Relaxed structures from a DFT study of these cases:
- an O vacancy with 2 N in place of 2 O beside it near the interface of amorphous SiO2 on amorphous InGaZnO4 (model 2)
- an O vacancy near the interface of amorphous SiO2 on amorphous InGaZnO4 (model 2)

They can include metastable forms and reference structures, such as a clean host or a free molecule. Learned potentials proposed many of the starting structures, and made any amorphous part.

A periodic cell (Ga20In20N2O147Si35Zn20, charge +4), relaxed in r2SCAN:
244
Lattice="11 0 0 0 11 0 0 0 26.7144" pbc="T T T"
In 9.033 6.69 0.058
Si 6.296 8.186 0.094
O 3.199 9.127 0.054
In 10.957 9.162 0.269
Zn 9.24 1.39 0.39
O 7.057 6.802 0.608
N 7.319 3.525 0.699
Zn 10.793 3.776 0.822
O 9.548 10.626 1.044
Ga 2.508 10.618 1.095
Zn 2.576 7.579 1.228
O 6.006 8.91 1.527
O 4.189 0.336 1.62
Zn 4.949 2.159 1.575
O 9.714 7.919 1.575
O 3.991 6.357 1.683
Zn 2.194 2.592 1.835
O 1.419 9.273 1.875
O 9.71 2.659 2.087
O 1.147 4.2 2.161
O 1.539 0.89 2.265
In 8.138 9.54 2.316
In 5.767 6.903 2.597
Zn 10.555 0.88 2.685
O 3.758 3.343 2.663
In 7.938 3.624 2.91
Zn 10.643 6.871 2.934
O 1.542 6.958 3.036
O 6.349 2.135 3.074
In 2.905 5.309 3.158
Ga 4.71 10.409 3.168
O 9.495 5.166 3.376
O 7.529 7.895 3.503
O 6.798 5.248 3.637
O 8.953 0.065 3.652
Ga 1.798 8.71 3.707
O 3.681 8.951 3.702
O 6.481 10.436 3.703
In 10.966 3.684 3.858
Zn 4.705 2.479 4.198
O 3.963 0.662 4.44
Zn 1.954 0.883 4.393
Ga 7.361 1.031 4.356
O 4.493 6.406 4.37
Ga 8.384 6.458 4.415
O 0.195 1.765 4.491
O 0.967 10.086 4.668
O 8.479 2.568 4.757
O 10.032 7.347 4.759
O 1.548 4.736 5.051
Zn 7.003 9 5.137
Zn 10.078 10.928 5.229
Ga 5.732 5.276 5.318
O 4.454 3.846 5.491
Ga 3.903 7.839 5.484
O 1.995 7.893 5.612
O 7.026 6.769 5.768
O 5.241 9.104 6.045
O 6.434 1.084 6.125
Ga 2.715 3.742 6.174
In 0.339 6.473 6.16
O 8.457 9.889 6.169
O 2.457 1.896 6.262
In 4.451 0.123 6.454
O 6.943 4.337 6.462
Ga 1.175 9.543 6.517
In 9.133 3.3 6.588
O 9.492 5.368 6.65
O 0.013 0.049 6.935
O 4.362 6.695 6.985
O 2.787 10.019 7.24
Zn 6.277 2.745 7.312
Ga 7.792 5.872 7.292
Ga 0.974 1.525 7.388
O 10.911 8.39 7.443
Zn 7.775 0.321 7.512
O 0.034 3.125 7.454
Zn 5.877 7.902 7.578
Ga 9.088 8.883 7.628
O 2.853 4.212 7.957
O 8.169 2.19 8.104
O 1.219 6.151 8.075
O 7.874 7.584 8.092
Ga 3.191 6.173 8.324
O 4.654 0.634 8.501
Zn 3.518 2.513 8.832
Zn 0.878 4.332 8.756
O 8.387 10.08 8.899
O 1.814 1.48 9.022
O 5.508 3.087 8.999
O 7.402 5.204 9.018
Ga 0.714 7.791 9.208
O 5.418 8.741 9.183
In 3.608 9.767 9.16
O 2.647 7.761 9.419
O 4.379 5.845 9.752
Ga 8.69 2.539 9.906
Ga 5.807 4.664 9.899
O 10.221 7.048 9.937
O 10.103 1.39 10.049
Ga 8.822 5.881 10.029
O 0.527 9.492 10.083
Zn 9.841 10.477 10.18
In 7.038 8.821 10.45
In 5.334 1.283 10.499
Ga 0.807 1.905 10.493
O 9.418 4.169 10.471
O 1.141 3.779 10.697
O 3.772 2.618 10.807
O 3.537 10.643 11.029
O 7.39 1.967 11.1
Ga 3.91 7.039 11.159
O 7.971 6.992 11.23
O 6.094 10.54 11.379
Ga 2.821 3.878 11.639
O 8.73 9.639 11.623
O 6.06 4.681 11.705
In 1.643 10.068 11.742
O 5.471 7.824 11.943
Zn 10.622 4.488 12.027
O 0.979 1.064 12.087
O 3.147 5.628 12.197
O 2.846 8.236 12.175
In 9.717 7.885 12.306
In 7.557 0.238 12.636
Zn 7.03 3.291 12.639
O 10.952 6.264 12.57
In 4.464 9.624 12.771
In 6.803 6.295 12.867
Zn 1.603 6.989 13.09
O 0.413 8.967 13.274
O 2.584 3.376 13.381
O 6.191 1.839 13.534
O 8.164 4.617 13.532
O 10.425 3.375 13.671
O 2.515 10.416 13.78
O 9.043 0.668 13.876
In 1.03 1.998 13.934
O 8.308 7.438 13.892
O 5.746 10.461 14.166
In 3.525 4.966 14.283
O 5.34 6.106 14.421
Si 1.208 9.776 14.48
Si 9.228 4 14.619
Si 5.67 0.964 14.814
O 2.211 6.437 14.968
O 0.235 10.998 14.973
Si 9.589 10.917 15.172
O 4.195 1.418 15.302
O 9.04 9.419 15.326
Si 8.236 8.03 15.404
O 8.374 2.945 15.49
O 4.073 8.137 15.582
O 9.871 4.996 15.731
Si 5.355 7.149 15.708
O 6.646 8.083 15.743
O 1.495 8.837 15.744
O 1.721 2.412 15.759
Si 2.562 7.66 15.999
O 6.667 1.085 16.088
Si 3.231 2.334 16.212
O 3.963 3.897 16.156
O 9.263 0.705 16.535
Si 8.055 1.778 16.558
O 8.872 7.182 16.599
O 5.16 6.149 16.966
Si 9.425 5.755 17.096
Si 4.7 4.677 17.446
O 2.554 7.313 17.555
O 3.232 1.93 17.761
O 5.951 3.822 17.923
O 8.293 4.97 17.947
O 8.017 2.337 18.067
O 10.644 6.037 18.109
O 0.824 0.715 18.333
Si 7.439 3.753 18.566
O 3.615 4.761 18.616
Si 2.065 1.68 18.849
Si 2.569 7.815 19.093
O 9.839 9.707 19.059
O 2.983 9.365 19.25
O 1.403 3.052 19.387
Si 10.874 10.944 19.41
Si 10.872 6.473 19.653
O 1.125 7.478 19.715
O 2.887 0.922 20.038
O 3.631 6.989 19.968
Si 3.769 5.401 20.103
O 9.982 1.041 20.238
O 7.38 3.791 20.19
O 9.645 7.333 20.295
Si 9.253 8.897 20.38
Si 2.526 10.393 20.423
O 0.119 5.114 20.515
O 0.929 10.314 20.479
O 5.25 5.202 20.642
Si 1.249 3.967 20.705
O 7.652 8.96 20.756
O 2.661 4.698 21.038
Si 6.341 4.273 21.327
Si 9.421 0.428 21.629
O 9.796 9.822 21.641
O 7.795 0.446 21.735
O 3.105 10.008 21.872
O 0.895 3 21.954
Si 7.246 9.931 22.009
O 5.576 3.051 22.061
O 5.668 9.87 22.214
O 7.055 5.2 22.445
O 10.083 1.204 22.868
Si 4.297 10.386 22.866
O 4.345 0.977 23.117
Si 0.203 2.299 23.2
Si 4.975 2.407 23.394
O 7.95 9.571 23.462
O 9.196 5.622 23.837
Si 7.585 5.67 23.856
O 3.817 3.347 24.124
O 10.468 3.404 24.121
O 1.289 1.572 24.179
O 7.354 7.203 24.314
O 4.054 9.699 24.306
O 0.764 5.722 24.381
O 6.157 2.329 24.518
Si 10.395 4.912 24.598
O 2.817 7.388 24.731
Si 8.111 8.602 24.692
O 6.965 4.76 25.067
Si 1.842 6.314 25.43
O 9.582 8.256 25.389
Si 3.767 8.547 25.37
Si 6.443 3.38 25.726
Si 3.458 3.581 25.671
Si 1.22 1.448 25.776
O 5.106 7.764 25.834
O 2.7 4.977 25.944
O 7.306 9.177 26.004
O 9.981 4.953 26.224
O 1.33 10.92 26.314
O 2.526 2.369 26.361
O 10.931 2.131 26.453
O 4.91 3.375 26.504
N 7.718 2.57 26.677
O 1.087 7.085 26.663

A periodic cell (Ga20In20N2O147Si35Zn20, charge +3, net moment 1 μB), relaxed in r2SCAN:
244
Lattice="11 0 0 0 11 0 0 0 26.7144" pbc="T T T"
In 9.019 6.648 0.079
Si 6.326 8.187 0.089
O 3.308 9.161 0.087
Zn 9.08 1.323 0.296
In 10.986 9.146 0.305
O 7.039 6.791 0.637
Zn 10.776 3.657 0.721
N 6.936 3.231 0.845
Ga 2.566 10.645 1.101
O 9.572 10.614 1.081
Zn 2.615 7.606 1.222
O 6.017 8.93 1.506
Zn 5.184 2.282 1.576
O 9.716 7.888 1.587
O 4.228 0.422 1.65
Zn 2.28 2.585 1.741
O 3.988 6.351 1.661
O 1.485 9.277 1.888
O 9.684 2.633 2.038
O 1.131 4.143 2.098
O 1.557 0.908 2.227
In 8.136 9.538 2.329
Zn 10.544 0.848 2.578
O 3.796 3.349 2.642
In 5.757 6.892 2.582
In 7.872 3.571 2.822
Zn 10.644 6.822 2.936
O 1.541 6.937 3.04
In 2.882 5.276 3.111
Ga 4.733 10.432 3.162
O 6.336 2.108 3.305
O 9.461 5.138 3.313
O 7.513 7.878 3.491
O 6.792 5.23 3.63
O 8.953 0.062 3.663
Ga 1.828 8.69 3.699
O 3.714 8.942 3.702
O 6.491 10.409 3.734
In 10.903 3.614 3.767
Zn 4.641 2.461 4.217
Zn 1.96 0.859 4.332
Ga 7.394 1.016 4.42
O 0.215 1.717 4.45
O 4.486 6.382 4.361
Ga 8.351 6.414 4.356
O 3.941 0.63 4.465
O 0.982 10.056 4.664
O 8.57 2.577 4.761
O 10.005 7.269 4.768
O 1.493 4.699 5.045
Zn 7.008 8.98 5.138
Zn 10.13 10.988 5.194
Ga 5.727 5.245 5.301
O 4.428 3.842 5.511
Ga 3.915 7.819 5.472
O 2.004 7.869 5.617
O 7.035 6.748 5.763
In 0.344 6.429 6.146
O 5.245 9.085 6.061
O 6.46 1.054 6.182
Ga 2.682 3.733 6.166
O 8.465 9.877 6.166
O 2.467 1.885 6.287
In 4.456 0.102 6.459
O 6.947 4.324 6.456
Ga 1.178 9.518 6.504
In 9.168 3.294 6.595
O 9.531 5.347 6.791
O 0.019 0.031 6.933
O 4.365 6.688 6.992
Zn 6.297 2.736 7.317
Ga 7.795 5.858 7.282
O 2.78 10.005 7.253
Ga 0.996 1.491 7.401
O 10.916 8.371 7.45
Zn 7.803 0.309 7.517
O 0.051 3.086 7.494
Zn 5.88 7.886 7.58
Ga 9.093 8.868 7.604
O 2.844 4.202 7.96
O 8.188 2.189 8.117
O 1.234 6.158 8.086
O 7.884 7.571 8.104
Ga 3.2 6.154 8.322
O 4.64 0.633 8.51
Zn 0.877 4.333 8.749
Zn 3.516 2.501 8.816
O 8.404 10.062 8.899
O 1.821 1.444 9.047
O 5.521 3.076 9.009
O 7.392 5.204 9.022
Ga 0.721 7.782 9.205
O 5.42 8.744 9.181
In 3.606 9.769 9.164
O 2.665 7.747 9.46
O 4.379 5.829 9.758
Ga 8.697 2.55 9.907
Ga 5.809 4.658 9.905
Ga 8.82 5.894 10.008
O 10.249 7.037 9.988
O 10.1 1.391 10.082
O 0.54 9.487 10.084
Zn 9.856 10.473 10.165
In 7.047 8.835 10.432
In 5.34 1.295 10.489
Ga 0.808 1.911 10.496
O 9.405 4.183 10.491
O 1.134 3.785 10.704
O 3.77 2.625 10.802
O 3.542 10.641 11.039
O 7.4 1.98 11.111
Ga 3.887 7.061 11.135
O 7.97 7.003 11.22
O 6.103 10.553 11.375
Ga 2.82 3.888 11.628
O 8.738 9.649 11.62
O 6.064 4.684 11.716
In 1.645 10.078 11.745
O 5.46 7.832 11.93
Zn 10.614 4.501 12.034
O 0.982 1.076 12.097
O 3.137 5.641 12.187
O 2.842 8.247 12.2
In 9.723 7.887 12.288
In 7.576 0.256 12.618
Zn 7.05 3.307 12.647
O 10.94 6.264 12.626
In 4.471 9.633 12.767
In 6.8 6.314 12.855
Zn 1.603 6.992 13.086
O 0.396 8.997 13.268
O 2.592 3.386 13.376
O 6.213 1.85 13.541
O 8.164 4.639 13.563
O 10.425 3.393 13.697
O 2.504 10.437 13.79
O 9.03 0.681 13.898
In 1.034 2.012 13.936
O 8.302 7.464 13.886
O 5.743 10.472 14.17
In 3.534 4.979 14.267
O 5.337 6.128 14.414
Si 1.194 9.793 14.477
Si 9.23 4.02 14.648
Si 5.679 0.976 14.812
O 0.226 0.011 14.992
O 2.215 6.437 14.967
Si 9.581 10.933 15.192
O 4.201 1.439 15.286
O 9.037 9.432 15.35
Si 8.23 8.045 15.401
O 8.372 2.964 15.517
O 4.065 8.148 15.593
Si 5.352 7.166 15.704
O 6.638 8.106 15.737
O 1.48 8.838 15.73
O 1.729 2.431 15.76
O 9.873 5.003 15.777
Si 2.551 7.666 15.991
O 6.66 1.103 16.102
Si 3.242 2.35 16.203
O 3.973 3.913 16.154
O 9.252 0.721 16.556
Si 8.045 1.797 16.582
O 8.851 7.188 16.6
O 5.179 6.161 16.96
Si 9.404 5.774 17.13
Si 4.702 4.697 17.447
O 2.521 7.323 17.547
O 3.25 1.927 17.747
O 5.935 3.831 17.953
O 8.266 4.988 17.971
O 8 2.357 18.094
O 10.594 6.077 18.172
O 0.817 0.764 18.373
Si 7.42 3.771 18.605
O 3.609 4.812 18.604
Si 2.09 1.709 18.848
Si 2.549 7.85 19.076
O 9.881 9.736 19.122
O 2.911 9.414 19.201
O 1.461 3.111 19.346
Si 10.873 0.007 19.466
Si 10.871 6.491 19.714
O 1.132 7.485 19.739
O 3.647 7.059 19.937
O 2.917 0.948 20.032
Si 3.786 5.471 20.083
O 7.367 3.83 20.231
O 9.937 1.09 20.264
O 9.692 7.383 20.407
Si 2.532 10.424 20.42
O 0.139 5.113 20.547
Si 9.301 8.954 20.459
O 0.936 10.41 20.547
O 5.28 5.292 20.592
Si 1.299 3.983 20.694
O 7.693 9.012 20.776
O 2.686 4.763 21.027
Si 6.286 4.312 21.343
Si 9.396 0.527 21.689
O 9.813 9.922 21.711
O 3.148 9.954 21.823
O 7.779 0.461 21.856
O 1.012 2.918 21.88
O 5.442 3.089 21.967
Si 7.262 9.922 22.065
O 5.687 9.852 22.26
O 6.897 5.199 22.553
Si 4.296 10.398 22.848
O 10.007 1.446 22.866
O 4.293 0.993 22.992
Si 0.341 2.297 23.185
Si 4.854 2.447 23.317
O 7.963 9.424 23.467
O 9.182 5.18 23.672
Si 7.62 5.485 23.936
O 3.612 3.325 23.976
O 1.263 1.32 24.111
O 0.066 3.514 24.209
O 0.612 6.07 24.316
O 4.038 9.78 24.314
O 6.016 2.396 24.436
O 7.635 7.022 24.48
Si 10.484 4.947 24.553
O 2.837 7.472 24.727
Si 8.227 8.528 24.733
O 7.02 4.657 25.19
Si 1.783 6.441 25.373
O 9.697 8.259 25.425
Si 3.81 8.606 25.371
Si 3.306 3.618 25.532
Si 1.156 1.363 25.724
Si 6.336 3.29 25.782
O 2.518 5.01 25.78
O 5.176 7.817 25.754
O 7.402 9.124 26.021
O 10.044 4.973 26.17
O 2.382 2.406 26.264
O 4.725 3.491 26.341
O 1.357 10.87 26.331
O 10.812 1.989 26.359
N 7.475 2.289 26.66
O 1.121 7.176 26.673

A periodic cell (Ga20In20N2O147Si35Zn20, charge +4, net moment 2 μB), relaxed in r2SCAN:
244
Lattice="11 0 0 0 11 0 0 0 26.7144" pbc="T T T"
Si 6.374 8.203 0.049
N 7.628 2.859 0.088
O 3.335 9.097 0.111
In 8.72 6.166 0.204
In 10.931 9.027 0.207
Zn 9.194 1.401 0.384
O 6.793 6.701 0.625
Zn 10.858 3.658 0.727
N 7.812 3.916 0.804
Ga 2.515 10.567 1.098
O 9.544 10.609 1.076
Zn 2.597 7.552 1.207
O 9.639 7.645 1.365
O 6.07 8.982 1.445
O 4.195 0.341 1.625
Zn 5.026 2.13 1.563
O 3.991 6.325 1.667
Zn 2.256 2.532 1.789
O 1.38 9.222 1.843
O 9.715 2.6 2.046
O 1.177 4.135 2.096
O 1.56 0.855 2.263
In 8.094 9.556 2.265
Zn 10.559 0.804 2.634
O 3.803 3.322 2.619
In 5.752 6.904 2.576
Zn 10.635 6.823 2.818
In 7.983 3.576 3.04
O 1.53 6.917 3.027
O 6.391 2.124 3.078
In 2.907 5.281 3.13
Ga 4.687 10.414 3.179
O 9.52 5.103 3.398
O 7.53 7.89 3.445
O 6.823 5.242 3.638
O 8.926 0.047 3.654
Ga 1.768 8.679 3.68
O 3.66 8.942 3.673
O 6.453 10.412 3.716
In 0.032 3.649 3.812
Zn 4.713 2.475 4.18
O 3.955 0.668 4.442
Zn 1.951 0.861 4.369
Ga 7.352 0.979 4.383
O 4.5 6.407 4.358
Ga 8.397 6.464 4.377
O 0.195 1.735 4.462
O 0.956 10.071 4.647
O 10.053 7.337 4.67
O 8.487 2.504 4.826
O 1.582 4.712 5.009
Zn 7 8.971 5.132
Zn 10.072 10.967 5.214
Ga 5.746 5.288 5.299
O 4.477 3.842 5.478
Ga 3.896 7.84 5.468
O 1.988 7.891 5.598
O 7.049 6.799 5.732
O 5.222 9.112 6.036
O 6.405 1.091 6.138
In 0.328 6.491 6.123
Ga 2.737 3.742 6.162
O 8.434 9.91 6.168
O 2.465 1.898 6.263
In 4.431 0.134 6.463
O 6.953 4.366 6.456
Ga 1.161 9.551 6.496
In 9.137 3.334 6.612
O 9.492 5.404 6.659
O 0.01 0.065 6.919
O 4.359 6.711 6.981
O 2.765 10.027 7.24
Zn 6.267 2.774 7.301
Ga 7.785 5.914 7.282
Ga 0.976 1.534 7.38
O 0.043 3.141 7.443
O 10.888 8.405 7.42
Zn 7.76 0.344 7.514
Zn 5.841 7.942 7.594
Ga 9.068 8.909 7.628
O 2.854 4.229 7.942
O 1.214 6.172 8.046
O 8.154 2.215 8.11
O 7.829 7.625 8.077
Ga 3.179 6.198 8.315
O 4.627 0.651 8.514
Zn 0.883 4.356 8.736
Zn 3.506 2.533 8.832
O 8.371 10.104 8.905
O 1.801 1.496 9.023
O 5.497 3.111 8.992
O 7.379 5.243 9.009
Ga 0.691 7.808 9.193
O 5.384 8.768 9.207
In 3.57 9.794 9.172
O 2.621 7.781 9.419
O 4.353 5.868 9.756
Ga 8.665 2.56 9.912
Ga 5.787 4.691 9.892
O 10.187 7.067 9.893
O 10.083 1.416 10.047
Ga 8.794 5.905 10.033
O 0.506 9.506 10.087
Zn 9.825 10.5 10.184
In 5.312 1.304 10.504
Ga 0.787 1.933 10.485
O 9.383 4.193 10.481
In 7.015 8.853 10.462
O 1.124 3.807 10.687
O 3.761 2.654 10.806
O 3.512 10.673 11.043
O 7.366 1.991 11.107
O 7.954 7.025 11.239
Ga 3.888 7.067 11.165
O 6.072 10.568 11.403
Ga 2.803 3.91 11.638
O 8.71 9.676 11.635
O 6.045 4.714 11.699
In 1.617 10.088 11.753
Zn 10.603 4.524 12.017
O 5.448 7.851 11.959
O 0.951 1.089 12.081
O 3.127 5.657 12.207
O 2.827 8.267 12.183
In 9.685 7.92 12.325
O 10.933 6.306 12.546
Zn 7.009 3.325 12.64
In 7.543 0.276 12.652
In 4.445 9.662 12.786
In 6.772 6.326 12.877
Zn 1.582 7.018 13.095
O 0.384 8.994 13.29
O 2.555 3.402 13.378
O 6.175 1.875 13.545
O 8.136 4.662 13.533
O 10.403 3.431 13.672
O 2.48 10.446 13.792
O 9.036 0.748 13.876
In 0.987 2.03 13.919
O 8.273 7.477 13.906
O 5.729 10.499 14.193
In 3.49 4.983 14.3
O 5.307 6.118 14.443
Si 1.176 9.805 14.498
Si 9.206 4.055 14.622
Si 5.648 1.008 14.829
O 0.197 0.021 14.994
O 2.181 6.463 14.974
Si 9.549 10.983 15.18
O 4.161 1.452 15.289
O 8.939 9.506 15.301
Si 8.209 8.081 15.414
O 8.354 3.003 15.497
O 4.046 8.145 15.633
O 1.672 2.439 15.745
O 9.845 5.059 15.73
Si 5.323 7.147 15.743
O 6.629 8.06 15.796
O 1.473 8.864 15.759
Si 2.525 7.676 16.022
O 6.63 1.168 16.116
Si 3.177 2.337 16.208
O 3.904 3.904 16.194
O 9.222 0.765 16.547
Si 8.027 1.854 16.58
O 8.946 7.288 16.592
O 5.11 6.143 16.994
Si 9.386 5.822 17.09
Si 4.643 4.679 17.483
O 2.474 7.306 17.574
O 3.149 1.86 17.734
O 8.156 5.087 17.846
O 5.887 3.824 17.985
O 8.015 2.446 18.084
O 10.55 6.001 18.185
O 0.681 0.742 18.422
Si 7.401 3.859 18.564
O 3.576 4.767 18.666
Si 1.986 1.672 18.838
Si 2.483 7.8 19.117
O 9.811 9.677 19.164
O 1.387 3.098 19.306
O 2.827 9.366 19.256
Si 10.765 10.968 19.526
Si 10.804 6.42 19.729
O 1.065 7.416 19.768
O 2.818 0.924 20.025
O 3.578 7.003 19.985
O 7.412 4.014 20.187
Si 3.711 5.415 20.15
O 9.796 0.985 20.375
O 9.609 7.299 20.408
Si 2.439 10.408 20.442
Si 9.228 8.871 20.482
O 0.055 5.045 20.572
O 0.847 10.39 20.597
Si 1.218 3.915 20.684
O 5.17 5.214 20.749
O 7.617 8.954 20.768
O 2.595 4.692 21.063
Si 6.41 4.458 21.376
Si 9.347 0.382 21.82
O 0.94 2.788 21.819
O 9.746 9.774 21.782
O 3.064 9.997 21.858
O 7.739 0.298 22.089
Si 7.181 9.751 22.124
O 5.873 3.169 22.201
O 5.595 9.707 22.279
O 7.069 5.519 22.442
O 4.453 0.999 22.839
Si 4.259 10.394 22.834
O 10.037 1.297 22.97
Si 0.377 2.183 23.179
Si 5.097 2.353 23.331
O 7.775 9.052 23.475
O 9.28 4.941 23.606
Si 7.797 5.497 23.855
O 1.374 1.269 24.099
O 3.929 3.269 24.069
O 0.212 3.429 24.196
O 0.734 5.977 24.272
O 3.92 9.915 24.342
Si 10.603 4.856 24.514
O 6.186 2.076 24.552
O 2.942 7.453 24.708
O 8.117 6.845 24.77
Si 8.486 8.505 24.774
O 6.91 4.624 24.928
O 10.024 8.724 25.098
Si 1.895 6.394 25.332
Si 3.827 8.664 25.346
Si 6.393 3.259 25.608
Si 3.465 3.571 25.581
O 5.309 8.037 25.588
Si 1.251 1.34 25.709
O 2.709 4.98 25.744
O 10.152 4.903 26.115
O 7.681 8.947 26.141
O 2.515 2.374 26.265
O 1.413 10.86 26.325
O 10.917 1.994 26.366
O 4.939 3.407 26.451
O 1.202 7.083 26.626

A periodic cell (Ga20In20N2O147Si35Zn20, charge +2), relaxed in r2SCAN:
244
Lattice="11 0 0 0 11 0 0 0 26.7144" pbc="T T T"
Si 6.342 8.258 0.024
N 7.457 2.73 0.127
O 3.251 8.922 0.154
Zn 9.004 1.563 0.289
In 8.487 5.77 0.328
In 10.777 8.767 0.26
O 6.668 6.791 0.667
Zn 0.051 3.556 0.759
N 7.322 4.006 0.925
O 9.415 10.602 0.986
Ga 2.377 10.419 1.098
Zn 2.633 7.316 1.196
Zn 5.338 4.502 1.254
O 9.644 7.256 1.306
O 6.011 9.111 1.389
O 3.882 0.332 1.66
Zn 2.739 2.246 1.678
O 4.153 6.118 1.693
O 1.173 9.173 1.861
O 9.813 2.592 2.131
O 1.405 0.903 2.218
O 1.343 3.977 2.171
Zn 10.483 0.651 2.328
In 7.941 9.814 2.283
O 4.039 3.468 2.379
In 5.746 7.193 2.631
Zn 10.732 6.61 2.759
In 8.022 3.62 2.898
O 1.664 6.857 2.961
Ga 4.626 10.562 3.147
In 2.956 5.153 3.277
O 7.579 8.064 3.422
O 9.545 4.998 3.541
O 6.848 5.406 3.545
O 6.633 2.287 3.553
O 8.993 0.117 3.661
Ga 1.719 8.652 3.659
O 3.616 9.045 3.663
O 6.408 10.537 3.716
In 0.076 3.491 3.783
Zn 4.799 2.553 3.924
Zn 1.972 0.762 4.12
Ga 8.419 6.545 4.261
O 4.576 6.654 4.349
O 3.926 0.821 4.429
Ga 7.469 1.025 4.574
O 10.131 7.286 4.591
O 0.952 10.097 4.598
O 0.665 1.923 4.928
O 4.251 4.113 5.053
O 1.512 4.769 5.115
Zn 6.998 9.052 5.133
Zn 10.197 0.483 5.192
O 8.918 2.213 5.175
Ga 5.754 5.399 5.163
Ga 3.877 8.004 5.48
O 1.955 7.924 5.564
O 7.155 6.886 5.682
In 0.33 6.464 6.108
O 5.228 9.239 6.053
Ga 2.776 3.843 6.184
O 8.357 10.002 6.198
O 6.418 1.15 6.254
O 6.797 4.468 6.395
Ga 1.117 9.602 6.436
In 4.409 0.288 6.462
O 2.879 2.038 6.688
In 9.385 3.335 6.793
O 0.063 0.134 6.934
O 9.522 5.401 6.864
O 4.341 6.867 6.98
Ga 7.756 5.934 7.227
O 2.753 10.071 7.19
Zn 6.386 2.852 7.32
Ga 1.16 1.529 7.368
O 10.852 8.451 7.411
Zn 7.741 0.397 7.57
O 0.249 3.139 7.625
Zn 5.857 8.041 7.584
Ga 9.033 8.965 7.577
O 2.952 4.394 7.953
O 1.209 6.255 8.063
O 7.833 7.647 8.087
O 8.194 2.291 8.191
Ga 3.205 6.314 8.316
O 4.711 0.586 8.564
Zn 3.527 2.538 8.741
Zn 1.018 4.454 8.8
O 8.365 10.125 8.929
O 5.513 3.121 8.98
O 7.358 5.26 8.976
O 1.857 1.385 9.097
In 3.573 9.827 9.136
Ga 0.665 7.852 9.161
O 5.36 8.726 9.262
O 2.609 7.85 9.432
O 4.37 5.928 9.768
Ga 5.772 4.71 9.874
Ga 8.662 2.603 9.984
Ga 8.777 5.946 9.97
O 10.226 7.068 9.989
O 10.065 1.449 10.147
O 0.473 9.514 10.116
Zn 9.82 10.533 10.186
In 7.029 8.883 10.443
In 5.301 1.307 10.493
Ga 0.803 1.931 10.468
O 9.344 4.248 10.523
O 1.132 3.813 10.716
O 3.777 2.692 10.762
O 3.527 10.661 11.055
O 7.353 2.003 11.151
O 7.939 7.041 11.21
Ga 3.911 7.095 11.175
O 6.081 10.581 11.424
Ga 2.82 3.908 11.635
O 8.714 9.685 11.646
O 6.037 4.729 11.693
In 1.632 10.094 11.74
Zn 10.599 4.546 12.007
O 5.453 7.862 12.011
O 0.978 1.095 12.082
O 3.135 5.659 12.21
O 2.83 8.266 12.2
In 9.713 7.91 12.254
In 7.559 0.291 12.649
O 10.925 6.292 12.634
Zn 6.967 3.337 12.651
In 4.458 9.676 12.78
In 6.785 6.338 12.86
Zn 1.593 7.011 13.082
O 0.388 9.001 13.281
O 2.592 3.381 13.378
O 6.175 1.878 13.584
O 8.113 4.655 13.558
O 10.393 3.42 13.662
O 2.488 10.449 13.802
O 9.042 0.732 13.896
In 0.991 2.031 13.901
O 8.292 7.479 13.884
O 5.724 10.489 14.219
In 3.51 4.975 14.284
O 5.325 6.091 14.454
Si 1.184 9.795 14.489
Si 9.198 4.034 14.615
Si 5.647 0.995 14.848
O 0.204 -0.001 15.014
O 2.197 6.441 14.973
Si 9.559 10.961 15.192
O 4.157 1.436 15.312
O 8.943 9.489 15.327
Si 8.225 8.056 15.396
O 8.354 2.974 15.493
O 1.656 2.429 15.736
O 9.847 5.015 15.741
O 4.06 8.116 15.664
O 1.488 8.844 15.747
Si 5.336 7.116 15.752
O 6.647 8.022 15.801
Si 2.531 7.65 16.02
O 6.627 1.148 16.141
Si 3.157 2.321 16.209
O 3.884 3.886 16.201
O 9.225 0.744 16.56
Si 8.031 1.832 16.582
O 8.965 7.258 16.574
O 5.114 6.114 17.007
Si 9.373 5.789 17.086
Si 4.632 4.65 17.486
O 2.448 7.262 17.569
O 3.112 1.822 17.729
O 8.122 5.075 17.828
O 5.873 3.78 17.971
O 8.025 2.436 18.082
O 10.524 5.948 18.198
O 0.645 0.702 18.442
Si 7.385 3.838 18.556
O 3.57 4.731 18.672
Si 1.959 1.627 18.843
Si 2.452 7.752 19.113
O 2.779 9.322 19.237
O 9.798 9.617 19.174
O 1.374 3.059 19.305
Si 10.732 10.921 19.547
Si 10.778 6.366 19.743
O 1.039 7.363 19.77
O 2.804 0.87 20.016
O 3.549 6.962 19.985
O 7.389 3.987 20.172
Si 3.696 5.373 20.161
O 9.735 0.92 20.381
O 9.584 7.247 20.415
Si 2.42 10.357 20.442
Si 9.2 8.82 20.494
O 0.036 4.99 20.578
O 0.828 10.361 20.614
Si 1.197 3.858 20.697
O 5.155 5.186 20.756
O 7.588 8.901 20.769
O 2.574 4.646 21.064
Si 6.394 4.411 21.382
Si 9.297 0.325 21.839
O 0.912 2.707 21.797
O 9.731 9.725 21.781
O 3.07 9.897 21.826
O 7.696 0.199 22.129
O 5.839 3.103 22.155
Si 7.157 9.641 22.167
O 7.087 5.463 22.419
O 5.575 9.572 22.374
O 4.456 0.9 22.742
Si 4.228 10.309 22.851
O 9.979 1.277 22.956
Si 0.348 2.123 23.179
Si 5.042 2.274 23.278
O 7.814 8.893 23.445
O 9.277 4.845 23.607
O 3.787 3.144 23.905
Si 7.792 5.399 23.856
O 1.306 1.164 24.078
O 0.253 3.384 24.173
O 0.64 5.95 24.262
O 3.799 9.884 24.355
O 6.076 1.986 24.515
Si 10.571 4.769 24.562
O 2.898 7.399 24.673
O 6.9 4.486 24.839
O 8.07 6.728 24.801
Si 8.478 8.363 24.787
O 10.018 8.607 25.082
Si 1.839 6.333 25.281
Si 3.396 3.507 25.427
Si 3.75 8.615 25.354
Si 6.402 3.133 25.603
O 2.636 4.911 25.618
O 5.273 8.091 25.556
Si 1.213 1.253 25.702
O 10.16 4.742 26.149
O 7.667 8.928 26.095
O 2.49 2.316 26.181
O 4.864 3.565 26.205
O 1.407 10.774 26.288
O 10.884 1.904 26.374
O 1.216 6.96 26.634
